Relaxed structures from a DFT study of Rh on Ru's site at the basal ⟨a⟩ edge dislocation in Ru (P63/mmc)

They can include metastable forms and reference structures, such as a clean host or a free molecule. Learned potentials proposed many of the starting structures, and made any amorphous part.

The defect in the dipole's cell (RhRu743), relaxed in PBEsol with the first 502 atoms held:
744
Lattice="41.8698 0 0 0.0729 25.5336 2.3305 0 0 9.3219" pbc="T T T"
Ru 9.901 5.577 0.554
Ru 4.471 1.298 0.74
Ru 15.733 1.311 0.733
Ru 7.262 1.406 0.698
Ru 10.095 1.443 0.69
Ru 12.938 1.419 0.696
Ru 4.173 5.471 0.749
Ru 16.022 5.474 0.738
Ru 7.103 5.578 0.681
Ru 13.245 5.621 0.669
Ru 37.989 0.869 0.803
Ru 40.768 1.008 0.784
Ru 1.676 1.15 0.764
Ru 18.534 1.159 0.763
Ru 32.416 4.92 0.789
Ru 26.981 4.971 0.786
Ru 35.134 4.976 0.785
Ru 24.264 5.072 0.781
Ru 37.849 5.077 0.781
Ru 21.541 5.201 0.775
Ru 40.57 5.202 0.775
Ru 1.43 5.335 0.768
Ru 18.815 5.339 0.767
Ru 8.628 3.496 1.405
Ru 11.547 3.532 1.365
Ru 0.19 3.17 1.537
Ru 20.036 3.173 1.536
Ru 2.963 3.311 1.514
Ru 17.249 3.324 1.504
Ru 5.788 3.47 1.456
Ru 14.428 3.473 1.461
Ru 31.063 7.032 1.546
Ru 25.691 7.139 1.548
Ru 28.376 7.061 1.546
Ru 33.751 7.065 1.547
Ru 36.436 7.144 1.549
Ru 36.339 11.405 1.531
Ru 38.963 11.541 1.546
Ru 36.548 2.911 1.566
Ru 22.799 3.031 1.552
Ru 39.3 3.033 1.553
Ru 23.013 7.254 1.551
Ru 39.115 7.257 1.551
Ru 20.35 7.39 1.56
Ru 41.782 7.389 1.557
Ru 2.553 7.53 1.575
Ru 17.712 7.539 1.58
Ru 5.15 7.698 1.622
Ru 15.136 7.723 1.636
Ru 20.576 11.691 1.563
Ru 41.578 11.687 1.561
Ru 2.316 11.837 1.58
Ru 17.971 11.848 1.583
Ru 4.92 11.984 1.602
Ru 15.368 11.998 1.605
Ru 7.533 12.089 1.621
Ru 10.146 12.115 1.636
Ru 12.755 12.094 1.623
Ru 41.43 16 1.55
Ru 2.19 16.139 1.56
Ru 18.112 16.15 1.561
Ru 4.835 16.262 1.568
Ru 7.493 16.35 1.574
Ru 15.468 16.273 1.569
Ru 10.153 16.38 1.577
Ru 12.812 16.356 1.575
Ru 7.663 7.888 1.708
Ru 12.62 7.874 1.74
Ru 10.159 7.818 1.769
Ru 11.422 5.6 2.842
Ru 8.68 5.588 2.918
Ru 8.665 1.425 3.028
Ru 11.523 1.447 3.008
Ru 14.332 1.374 3.049
Ru 5.598 5.536 3.048
Ru 39.378 0.937 3.123
Ru 0.287 1.079 3.105
Ru 19.927 1.083 3.104
Ru 3.072 1.224 3.084
Ru 17.135 1.235 3.081
Ru 5.876 1.366 3.051
Ru 31.057 4.91 3.119
Ru 33.775 4.941 3.117
Ru 25.622 5.018 3.114
Ru 36.492 5.023 3.114
Ru 22.904 5.135 3.109
Ru 39.209 5.138 3.109
Ru 0.062 5.268 3.103
Ru 20.179 5.269 3.102
Ru 2.804 5.402 3.094
Ru 17.424 5.408 3.087
Ru 14.637 5.551 3.055
Ru 28.409 9.181 3.082
Ru 31.069 9.156 3.08
Ru 33.728 9.185 3.083
Ru 25.753 9.265 3.088
Ru 36.386 9.271 3.089
Ru 23.11 9.389 3.096
Ru 39.031 9.393 3.096
Ru 20.483 9.535 3.108
Ru 41.662 9.532 3.106
Ru 2.405 9.682 3.123
Ru 17.877 9.694 3.126
Ru 38.906 13.695 3.076
Ru 20.646 13.848 3.094
Ru 41.514 13.845 3.095
Ru 2.259 13.991 3.11
Ru 18.035 14.002 3.112
Ru 4.883 14.128 3.126
Ru 15.413 14.139 3.127
Ru 7.516 14.218 3.138
Ru 12.781 14.225 3.141
Ru 10.149 14.255 3.145
Ru 41.309 18.143 3.099
Ru 2.106 18.274 3.105
Ru 18.208 18.285 3.106
Ru 4.784 18.389 3.108
Ru 15.529 18.399 3.109
Ru 7.47 18.469 3.11
Ru 10.157 18.503 3.111
Ru 12.845 18.476 3.11
Ru 41.029 22.362 3.119
Ru 1.918 22.499 3.104
Ru 18.419 22.509 3.104
Ru 4.67 22.621 3.091
Ru 15.664 22.633 3.09
Ru 7.418 22.709 3.08
Ru 10.166 22.745 3.076
Ru 12.916 22.717 3.08
Ru 4.992 9.849 3.151
Ru 15.295 9.866 3.158
Ru 7.577 9.971 3.202
Ru 10.145 9.992 3.228
Ru 12.716 9.982 3.209
Ru 10.095 3.496 3.707
Ru 12.965 3.523 3.729
Ru 4.374 3.387 3.818
Ru 15.847 3.402 3.819
Ru 7.219 3.535 3.766
Ru 6.004 24.78 3.836
Ru 14.339 24.794 3.835
Ru 8.776 24.852 3.818
Ru 11.563 24.857 3.816
Ru 37.924 2.969 3.89
Ru 21.42 3.101 3.875
Ru 40.679 3.101 3.876
Ru 1.574 3.241 3.858
Ru 18.645 3.248 3.851
Ru 29.719 7.038 3.877
Ru 32.407 7.041 3.877
Ru 27.032 7.095 3.877
Ru 35.094 7.098 3.878
Ru 24.351 7.192 3.88
Ru 37.776 7.198 3.88
Ru 21.679 7.32 3.885
Ru 40.451 7.322 3.884
Ru 1.236 7.458 3.894
Ru 19.028 7.463 3.896
Ru 3.858 7.61 3.922
Ru 16.419 7.627 3.931
Ru 37.652 11.47 3.869
Ru 21.881 11.614 3.884
Ru 40.271 11.614 3.884
Ru 1.012 11.762 3.901
Ru 19.273 11.769 3.903
Ru 3.618 11.914 3.922
Ru 16.671 11.926 3.925
Ru 6.225 12.043 3.942
Ru 14.065 12.057 3.946
Ru 40.121 15.926 3.873
Ru 0.873 16.07 3.886
Ru 19.427 16.079 3.886
Ru 3.511 16.205 3.895
Ru 16.792 16.215 3.895
Ru 6.163 16.311 3.901
Ru 14.141 16.321 3.902
Ru 8.823 16.374 3.906
Ru 11.482 16.376 3.906
Ru 0.649 20.329 3.881
Ru 3.369 20.455 3.876
Ru 16.955 20.466 3.876
Ru 6.086 20.557 3.871
Ru 8.803 20.618 3.868
Ru 11.521 20.618 3.868
Ru 14.239 20.567 3.871
Ru 39.541 24.381 3.892
Ru 0.451 24.524 3.873
Ru 19.899 24.53 3.872
Ru 3.228 24.663 3.855
Ru 17.116 24.674 3.852
Ru 6.408 7.809 3.983
Ru 13.884 7.835 4.021
Ru 8.841 12.116 3.961
Ru 11.449 12.112 3.962
Ru 8.9 7.882 4.086
Ru 11.399 7.853 4.086
Ru 10.269 5.571 5.209
Ru 13.051 5.58 5.301
Ru 40.768 1.008 5.445
Ru 1.677 1.151 5.426
Ru 18.533 1.158 5.423
Ru 4.471 1.296 5.399
Ru 15.732 1.314 5.398
Ru 7.263 1.408 5.362
Ru 10.099 1.441 5.35
Ru 12.938 1.415 5.354
Ru 32.417 4.917 5.449
Ru 26.981 4.971 5.446
Ru 35.133 4.976 5.447
Ru 24.264 5.072 5.442
Ru 37.85 5.078 5.442
Ru 21.542 5.2 5.436
Ru 40.57 5.203 5.437
Ru 1.424 5.335 5.429
Ru 18.805 5.34 5.428
Ru 4.2 5.466 5.408
Ru 16.055 5.485 5.403
Ru 6.974 5.611 5.356
Ru 27.08 9.217 5.416
Ru 29.738 9.161 5.411
Ru 32.398 9.161 5.412
Ru 35.058 9.222 5.416
Ru 24.429 9.324 5.422
Ru 37.711 9.328 5.423
Ru 21.794 9.461 5.431
Ru 40.349 9.462 5.431
Ru 1.101 9.605 5.444
Ru 19.177 9.613 5.447
Ru 40.21 13.77 5.416
Ru 0.951 13.918 5.433
Ru 19.341 13.926 5.434
Ru 3.57 14.062 5.449
Ru 0.77 18.21 5.434
Ru 3.444 18.335 5.437
Ru 16.87 18.346 5.438
Ru 6.126 18.435 5.439
Ru 14.188 18.442 5.44
Ru 8.813 18.493 5.441
Ru 11.502 18.498 5.441
Ru 0.54 22.431 5.442
Ru 3.295 22.563 5.428
Ru 17.041 22.574 5.428
Ru 6.044 22.671 5.416
Ru 8.793 22.734 5.408
Ru 11.54 22.739 5.406
Ru 14.29 22.681 5.415
Ru 37.99 0.869 5.463
Ru 3.703 9.761 5.466
Ru 16.585 9.782 5.469
Ru 6.28 9.925 5.505
Ru 14.003 9.938 5.516
Ru 16.725 14.076 5.45
Ru 6.198 14.183 5.463
Ru 8.833 14.246 5.474
Ru 14.098 14.19 5.466
Ru 11.465 14.251 5.474
Ru 8.864 9.995 5.552
Ru 11.425 9.997 5.553
Ru 8.654 3.524 6.037
Ru 5.778 3.46 6.131
Ru 11.563 3.492 6.06
Ru 14.411 3.491 6.104
Ru 10.173 24.868 6.145
Ru 36.549 2.911 6.227
Ru 22.8 3.03 6.213
Ru 39.301 3.033 6.214
Ru 0.189 3.17 6.199
Ru 20.034 3.174 6.195
Ru 2.968 3.313 6.171
Ru 17.253 3.323 6.17
Ru 31.063 7.032 6.207
Ru 25.691 7.139 6.209
Ru 28.375 7.061 6.207
Ru 33.75 7.065 6.208
Ru 36.436 7.144 6.209
Ru 23.013 7.254 6.212
Ru 39.115 7.258 6.212
Ru 20.35 7.39 6.219
Ru 41.782 7.389 6.219
Ru 2.556 7.528 6.234
Ru 17.717 7.541 6.242
Ru 36.338 11.404 6.192
Ru 38.963 11.541 6.207
Ru 20.576 11.691 6.224
Ru 41.578 11.687 6.222
Ru 2.316 11.837 6.241
Ru 17.971 11.849 6.244
Ru 41.43 15.999 6.211
Ru 2.19 16.139 6.221
Ru 18.112 16.15 6.222
Ru 4.835 16.262 6.229
Ru 7.493 16.349 6.235
Ru 15.468 16.273 6.23
Ru 10.152 16.38 6.238
Ru 12.812 16.356 6.235
Ru 41.158 20.264 6.215
Ru 2.01 20.394 6.209
Ru 18.316 20.404 6.209
Ru 4.727 20.509 6.204
Ru 15.597 20.52 6.204
Ru 7.445 20.594 6.2
Ru 10.162 20.626 6.198
Ru 12.879 20.6 6.2
Ru 40.931 24.453 6.213
Ru 1.84 24.595 6.194
Ru 18.507 24.604 6.193
Ru 4.617 24.726 6.174
Ru 15.727 24.736 6.174
Ru 7.388 24.823 6.159
Ru 12.949 24.831 6.153
Ru 5.148 7.696 6.282
Ru 15.139 7.734 6.302
Ru 4.92 11.984 6.263
Ru 15.369 11.998 6.266
Ru 7.533 12.088 6.28
Ru 10.145 12.115 6.297
Ru 12.755 12.094 6.286
Ru 10.139 7.82 6.431
Ru 7.669 7.877 6.381
Ru 12.633 7.89 6.387
Ru 8.727 5.606 7.514
Ru 11.46 5.591 7.553
Ru 3.073 1.223 7.745
Ru 17.135 1.237 7.741
Ru 5.872 1.363 7.715
Ru 8.673 1.441 7.674
Ru 11.529 1.432 7.689
Ru 14.325 1.382 7.705
Ru 5.578 5.539 7.727
Ru 14.614 5.551 7.693
Ru 28.409 9.181 7.743
Ru 31.068 9.156 7.74
Ru 33.728 9.184 7.744
Ru 25.753 9.266 7.749
Ru 38.906 13.695 7.737
Ru 7.418 22.709 7.742
Ru 10.167 22.744 7.737
Ru 12.915 22.716 7.74
Ru 39.378 0.937 7.785
Ru 0.286 1.079 7.766
Ru 19.926 1.083 7.765
Ru 31.057 4.91 7.78
Ru 33.775 4.941 7.779
Ru 25.622 5.018 7.775
Ru 36.492 5.023 7.775
Ru 22.904 5.135 7.77
Ru 39.209 5.138 7.77
Ru 0.06 5.268 7.764
Ru 20.178 5.269 7.763
Ru 2.807 5.401 7.752
Ru 17.427 5.41 7.752
Ru 36.386 9.271 7.75
Ru 23.109 9.389 7.757
Ru 39.031 9.393 7.757
Ru 20.483 9.535 7.768
Ru 41.662 9.532 7.768
Ru 2.405 9.682 7.783
Ru 17.878 9.694 7.788
Ru 4.992 9.846 7.812
Ru 15.296 9.871 7.82
Ru 20.646 13.849 7.755
Ru 41.515 13.844 7.756
Ru 2.259 13.991 7.771
Ru 18.035 14.002 7.772
Ru 4.883 14.127 7.786
Ru 15.413 14.14 7.789
Ru 7.516 14.219 7.8
Ru 12.781 14.225 7.801
Ru 10.149 14.255 7.806
Ru 41.309 18.143 7.761
Ru 2.105 18.275 7.767
Ru 18.207 18.285 7.767
Ru 4.785 18.389 7.769
Ru 15.53 18.399 7.77
Ru 7.469 18.47 7.771
Ru 10.158 18.503 7.772
Ru 12.845 18.476 7.771
Ru 41.028 22.362 7.781
Ru 1.919 22.499 7.765
Ru 18.419 22.508 7.765
Ru 4.671 22.622 7.751
Ru 15.664 22.633 7.752
Ru 7.572 9.978 7.861
Ru 10.147 9.992 7.889
Ru 12.711 9.979 7.872
Ru 7.233 3.523 8.403
Ru 10.09 3.501 8.373
Ru 12.978 3.547 8.415
Ru 21.419 3.101 8.536
Ru 40.678 3.101 8.538
Ru 1.576 3.241 8.517
Ru 18.647 3.249 8.515
Ru 4.365 3.387 8.488
Ru 15.836 3.402 8.469
Ru 29.719 7.039 8.538
Ru 32.407 7.04 8.538
Ru 27.032 7.094 8.539
Ru 35.094 7.1 8.539
Ru 24.351 7.193 8.541
Ru 37.776 7.197 8.541
Ru 21.679 7.32 8.545
Ru 40.451 7.322 8.545
Ru 37.652 11.469 8.53
Ru 21.881 11.613 8.545
Ru 40.271 11.614 8.545
Ru 40.12 15.926 8.534
Ru 0.873 16.071 8.547
Ru 19.428 16.078 8.547
Ru 0.649 20.33 8.542
Ru 3.37 20.455 8.537
Ru 16.956 20.466 8.537
Ru 6.086 20.557 8.532
Ru 8.803 20.615 8.529
Ru 11.521 20.622 8.529
Ru 14.238 20.566 8.532
Ru 0.45 24.524 8.534
Ru 19.899 24.531 8.533
Ru 3.229 24.663 8.515
Ru 17.116 24.675 8.513
Ru 6.003 24.781 8.498
Ru 8.778 24.85 8.479
Ru 14.338 24.793 8.495
Ru 11.565 24.858 8.479
Ru 37.923 2.969 8.551
Ru 1.237 7.458 8.554
Ru 19.03 7.463 8.559
Ru 3.858 7.607 8.583
Ru 16.42 7.631 8.595
Ru 1.012 11.762 8.562
Ru 19.273 11.769 8.564
Ru 3.618 11.912 8.583
Ru 16.671 11.928 8.587
Ru 6.224 12.047 8.604
Ru 8.841 12.112 8.62
Ru 11.449 12.118 8.625
Ru 14.064 12.053 8.607
Ru 3.511 16.204 8.556
Ru 16.792 16.216 8.557
Ru 6.163 16.312 8.562
Ru 14.141 16.32 8.564
Ru 8.823 16.373 8.567
Ru 11.483 16.377 8.567
Ru 39.541 24.382 8.554
Ru 6.411 7.811 8.66
Ru 13.888 7.837 8.66
Ru 8.905 7.877 8.739
Ru 11.405 7.865 8.753
Ru 27.08 9.218 10.076
Ru 29.738 9.159 10.072
Ru 32.398 9.162 10.073
Ru 35.058 9.221 10.077
Ru 24.429 9.323 10.083
Ru 37.71 9.328 10.084
Ru 21.794 9.461 10.093
Ru 40.349 9.461 10.092
Ru 1.102 9.605 10.105
Ru 19.177 9.613 10.107
Ru 3.701 9.763 10.126
Ru 16.581 9.779 10.133
Ru 40.21 13.77 10.077
Ru 0.951 13.918 10.094
Ru 19.341 13.926 10.095
Ru 3.57 14.063 10.11
Ru 16.725 14.075 10.112
Ru 6.198 14.181 10.124
Ru 8.833 14.248 10.134
Ru 11.465 14.249 10.136
Ru 14.098 14.192 10.126
Ru 0.77 18.21 10.094
Ru 3.444 18.335 10.098
Ru 16.87 18.346 10.099
Ru 6.126 18.434 10.101
Ru 14.188 18.444 10.101
Ru 8.813 18.495 10.102
Ru 11.502 18.497 10.102
Ru 0.54 22.431 10.102
Ru 3.295 22.563 10.089
Ru 17.041 22.575 10.089
Ru 6.044 22.671 10.077
Ru 8.793 22.735 10.068
Ru 11.541 22.739 10.069
Ru 14.289 22.68 10.076
Ru 6.283 9.923 10.167
Ru 14.004 9.938 10.177
Ru 8.863 10.001 10.21
Ru 11.424 9.991 10.218
Ru 4.617 24.724 10.837
Ru 15.725 24.739 10.833
Ru 7.392 24.823 10.816
Ru 12.953 24.833 10.817
Ru 10.167 24.869 10.807
Ru 41.159 20.264 10.876
Ru 2.01 20.394 10.87
Ru 18.316 20.404 10.87
Ru 4.728 20.509 10.865
Ru 15.597 20.52 10.865
Ru 7.445 20.593 10.861
Ru 10.162 20.626 10.859
Ru 12.88 20.6 10.861
Ru 40.932 24.453 10.874
Ru 1.84 24.595 10.855
Ru 18.506 24.604 10.854
Ru 26.883 0.742 0.821
Ru 29.655 0.667 0.831
Ru 32.441 0.675 0.832
Ru 35.212 0.752 0.82
Ru 24.102 0.866 0.802
Ru 21.319 1.01 0.784
Ru 29.698 4.913 0.787
Ru 31.076 15.53 1.439
Ru 28.439 11.309 1.519
Ru 31.072 11.278 1.514
Ru 33.706 11.311 1.52
Ru 25.808 11.399 1.531
Ru 23.187 11.538 1.546
Ru 28.507 15.552 1.458
Ru 33.649 15.555 1.466
Ru 25.928 15.673 1.503
Ru 36.225 15.692 1.508
Ru 23.344 15.846 1.533
Ru 38.816 15.851 1.536
Ru 28.306 2.818 1.575
Ru 31.051 2.787 1.577
Ru 33.799 2.824 1.574
Ru 25.555 2.905 1.565
Ru 20.738 16.004 1.551
Ru 28.592 17.646 2.95
Ru 31.082 17.677 2.9
Ru 28.465 13.442 3.039
Ru 31.076 13.408 3.027
Ru 33.689 13.446 3.041
Ru 33.552 17.658 2.968
Ru 26.086 17.813 3.024
Ru 36.072 17.838 3.036
Ru 25.491 0.802 3.139
Ru 36.601 0.808 3.141
Ru 22.71 0.937 3.123
Ru 28.341 4.936 3.117
Ru 25.852 13.54 3.054
Ru 36.302 13.547 3.055
Ru 23.251 13.692 3.076
Ru 23.503 17.999 3.077
Ru 38.667 18.004 3.085
Ru 20.87 18.149 3.1
Ru 23.958 22.219 3.142
Ru 38.257 22.219 3.143
Ru 21.182 22.366 3.121
Ru 28.273 0.7 3.159
Ru 31.045 0.661 3.165
Ru 33.829 0.707 3.154
Ru 29.652 22.013 3.237
Ru 26.803 22.053 3.212
Ru 35.446 22.083 3.188
Ru 32.574 21.961 3.255
Ru 29.756 11.282 3.846
Ru 32.389 11.288 3.847
Ru 29.797 15.536 3.774
Ru 32.356 15.535 3.775
Ru 27.218 15.599 3.81
Ru 34.942 15.605 3.82
Ru 29.68 2.793 3.909
Ru 32.425 2.798 3.907
Ru 26.93 2.856 3.9
Ru 35.173 2.862 3.9
Ru 24.178 2.965 3.889
Ru 27.123 11.347 3.854
Ru 35.023 11.35 3.856
Ru 24.496 11.464 3.869
Ru 24.638 15.76 3.852
Ru 37.519 15.773 3.854
Ru 22.045 15.927 3.874
Ru 25.151 20.056 3.908
Ru 37.03 20.067 3.903
Ru 22.41 20.2 3.889
Ru 39.798 20.197 3.89
Ru 19.676 20.338 3.882
Ru 31.12 24.085 3.949
Ru 33.944 24.11 3.949
Ru 25.483 24.226 3.915
Ru 36.751 24.24 3.916
Ru 22.683 24.382 3.893
Ru 28.133 19.95 4.04
Ru 34.252 19.927 3.979
Ru 28.291 24.108 3.958
Ru 30.951 19.931 4.106
Ru 32.322 17.637 5.251
Ru 27.338 17.699 5.311
Ru 29.824 17.663 5.253
Ru 34.814 17.725 5.338
Ru 21.318 1.01 5.444
Ru 29.699 4.915 5.449
Ru 29.77 13.422 5.361
Ru 32.381 13.418 5.362
Ru 27.156 13.479 5.377
Ru 34.997 13.49 5.38
Ru 24.55 13.613 5.395
Ru 37.604 13.619 5.397
Ru 21.949 13.77 5.416
Ru 24.803 17.915 5.391
Ru 37.365 17.924 5.398
Ru 22.192 18.076 5.423
Ru 39.985 18.074 5.425
Ru 19.541 18.218 5.434
Ru 19.797 22.439 5.442
Ru 26.88 0.744 5.478
Ru 29.662 0.671 5.497
Ru 32.437 0.677 5.493
Ru 35.217 0.755 5.477
Ru 24.101 0.866 5.463
Ru 25.36 22.141 5.49
Ru 36.856 22.15 5.491
Ru 22.57 22.292 5.464
Ru 39.646 22.291 5.46
Ru 28.25 22.01 5.586
Ru 31.121 22.036 5.579
Ru 34.006 21.994 5.551
Ru 31.077 15.534 6.103
Ru 28.504 15.551 6.12
Ru 33.646 15.56 6.126
Ru 28.304 2.817 6.235
Ru 31.053 2.788 6.24
Ru 33.799 2.824 6.236
Ru 25.556 2.905 6.226
Ru 28.44 11.311 6.179
Ru 31.072 11.278 6.175
Ru 33.706 11.315 6.181
Ru 25.808 11.399 6.192
Ru 23.187 11.538 6.207
Ru 25.925 15.672 6.167
Ru 36.232 15.684 6.172
Ru 23.345 15.846 6.195
Ru 38.816 15.851 6.196
Ru 20.738 16.004 6.211
Ru 23.791 20.132 6.229
Ru 38.414 20.131 6.224
Ru 21.037 20.27 6.216
Ru 24.08 24.307 6.234
Ru 38.148 24.311 6.233
Ru 21.29 24.456 6.212
Ru 26.556 19.985 6.253
Ru 35.667 19.989 6.263
Ru 29.701 24.078 6.306
Ru 32.547 24.102 6.279
Ru 26.884 24.163 6.26
Ru 35.348 24.168 6.259
Ru 32.491 19.95 6.373
Ru 29.8 19.938 6.451
Ru 28.603 17.664 7.589
Ru 31.059 17.702 7.569
Ru 33.556 17.65 7.61
Ru 28.463 13.439 7.7
Ru 31.076 13.417 7.689
Ru 33.689 13.442 7.701
Ru 25.853 13.542 7.717
Ru 36.3 13.552 7.719
Ru 23.251 13.691 7.737
Ru 26.087 17.823 7.691
Ru 36.07 17.838 7.709
Ru 23.507 18.002 7.742
Ru 38.667 18.001 7.745
Ru 28.267 0.699 7.817
Ru 31.052 0.661 7.827
Ru 33.825 0.708 7.819
Ru 25.492 0.801 7.804
Ru 36.603 0.81 7.8
Ru 22.71 0.937 7.784
Ru 28.34 4.936 7.778
Ru 20.87 18.149 7.759
Ru 26.769 22.07 7.839
Ru 35.445 22.067 7.844
Ru 23.964 22.218 7.811
Ru 38.257 22.222 7.803
Ru 21.179 22.367 7.78
Ru 32.593 22.035 7.899
Ru 29.674 21.991 7.953
Ru 29.793 15.537 8.431
Ru 32.361 15.533 8.441
Ru 24.178 2.965 8.55
Ru 27.123 11.345 8.516
Ru 29.756 11.285 8.505
Ru 32.388 11.285 8.507
Ru 35.024 11.354 8.517
Ru 24.496 11.465 8.529
Ru 27.216 15.604 8.473
Ru 34.936 15.618 8.482
Ru 24.64 15.763 8.512
Ru 37.52 15.771 8.517
Ru 22.044 15.927 8.534
Ru 39.791 20.196 8.55
Ru 19.676 20.338 8.543
Ru 29.679 2.791 8.568
Ru 32.425 2.797 8.569
Ru 26.931 2.856 8.562
Ru 35.173 2.862 8.562
Ru 27.939 19.924 8.626
Ru 34.127 19.97 8.619
Ru 25.179 20.064 8.579
Ru 37.052 20.064 8.571
Ru 22.4 20.201 8.55
Ru 28.277 24.117 8.607
Ru 31.127 24.066 8.637
Ru 33.957 24.136 8.603
Ru 25.481 24.233 8.579
Ru 36.751 24.239 8.574
Ru 22.681 24.381 8.553
Ru 31.336 19.946 8.749
Ru 29.833 17.63 9.904
Ru 32.287 17.665 9.914
Ru 29.772 13.413 10.021
Ru 32.381 13.421 10.024
Ru 27.157 13.483 10.037
Ru 34.997 13.486 10.039
Ru 27.341 17.711 9.993
Ru 34.801 17.737 9.993
Ru 24.551 13.612 10.056
Ru 37.602 13.622 10.059
Ru 21.949 13.77 10.077
Ru 24.804 17.911 10.051
Ru 37.357 17.931 10.061
Ru 22.192 18.077 10.083
Ru 39.984 18.073 10.086
Ru 19.54 18.218 10.095
Ru 22.565 22.293 10.122
Ru 39.647 22.293 10.12
Ru 19.798 22.439 10.103
Ru 28.193 22.019 10.195
Ru 34.024 22.043 10.206
Ru 25.375 22.141 10.166
Ru 36.86 22.147 10.152
Ru 31.15 21.978 10.278
Ru 26.601 19.996 10.935
Ru 35.61 20.013 10.911
Ru 23.783 20.131 10.887
Ru 38.432 20.131 10.889
Ru 21.037 20.269 10.877
Ru 29.696 24.085 10.94
Ru 26.885 24.162 10.929
Ru 35.355 24.179 10.922
Ru 24.079 24.305 10.894
Ru 38.149 24.311 10.893
Ru 21.29 24.457 10.874
Rh 29.482 19.92 11.029
Ru 32.84 19.902 11.028
Ru 32.543 24.079 10.958
